Relaxed structures: FrAgS

In FrAgS, a fraction x of the Ag atoms was replaced by Na. Every composition used one cell of 12 atoms with 4 of these sites, and the atoms and the lattice relaxed.

FrAgS (Cmcm), relaxed in r2SCAN (VASP):
{"group": "Cmcm", "cell": {"a": 7.243, "b": 9.024, "c": 6.528}, "sites": [["Ag", "4a", 0, 0, 0], ["Fr", "4c", 0, 0.3679, 0.25], ["S", "4c", 0, 0.1892, 0.75]]}

Fr4NaAg3S4 (C2/m), relaxed in PBEsol (VASP):
{"group": "C2/m", "cell": {"a": 15.551, "b": 7.102, "c": 8.731, "beta": 122.24}, "sites": [["Ag", "2d", 0, 0.5, 0.5], ["Ag", "4i", 0.2457, 0.5, 0.7383], ["Fr", "4i", 0.126, 0, 0.7485], ["Fr", "4i", 0.1261, 0.5, 0.2578], ["Na", "2a", 0, 0, 0], ["S", "4i", 0.1218, 0.5, 0.8131], ["S", "4i", 0.1339, 0, 0.3438]]}

Fr2NaAgS2 (C2/m), relaxed in r2SCAN (VASP):
{"group": "C2/m", "cell": {"a": 8.78, "b": 7.211, "c": 6.81, "beta": 93.79}, "sites": [["Ag", "2c", 0, 0, 0.5], ["Fr", "4i", 0.1278, 0.5, 0.7441], ["Na", "2a", 0, 0, 0], ["S", "4i", 0.2071, 0, 0.7401]]}

Fr2NaAgS2 (C2/m), relaxed in PBEsol (VASP):
{"group": "C2/m", "cell": {"a": 8.67, "b": 7.076, "c": 6.682, "beta": 94.03}, "sites": [["Ag", "2c", 0, 0, 0.5], ["Fr", "4i", 0.1271, 0.5, 0.7445], ["Na", "2a", 0, 0, 0], ["S", "4i", 0.2114, 0, 0.7379]]}

Fr4Na3AgS4 (C2/m), relaxed in PBEsol (VASP):
{"group": "C2/m", "cell": {"a": 16.085, "b": 6.996, "c": 8.534, "beta": 120.03}, "sites": [["Ag", "2d", 0, 0.5, 0.5], ["Fr", "4i", 0.1205, 0, 0.4948], ["Fr", "4i", 0.1244, 0.5, 0.0029], ["Na", "2a", 0, 0, 0], ["Na", "4i", 0.2341, 0.5, 0.7511], ["S", "4i", 0.112, 0.5, 0.4], ["S", "4i", 0.1317, 0, 0.9075]]}

FrNaS (Cmcm), relaxed in r2SCAN (VASP):
{"group": "Cmcm", "cell": {"a": 7.133, "b": 8.537, "c": 7.306}, "sites": [["Fr", "4c", 0, 0.3722, 0.25], ["Na", "4a", 0, 0, 0], ["S", "4c", 0, 0.2202, 0.75]]}

FrNaS (Cmcm), relaxed in PBEsol (VASP):
{"group": "Cmcm", "cell": {"a": 6.943, "b": 8.485, "c": 7.155}, "sites": [["Fr", "4c", 0, 0.3728, 0.25], ["Na", "4a", 0, 0, 0], ["S", "4c", 0, 0.2269, 0.75]]}
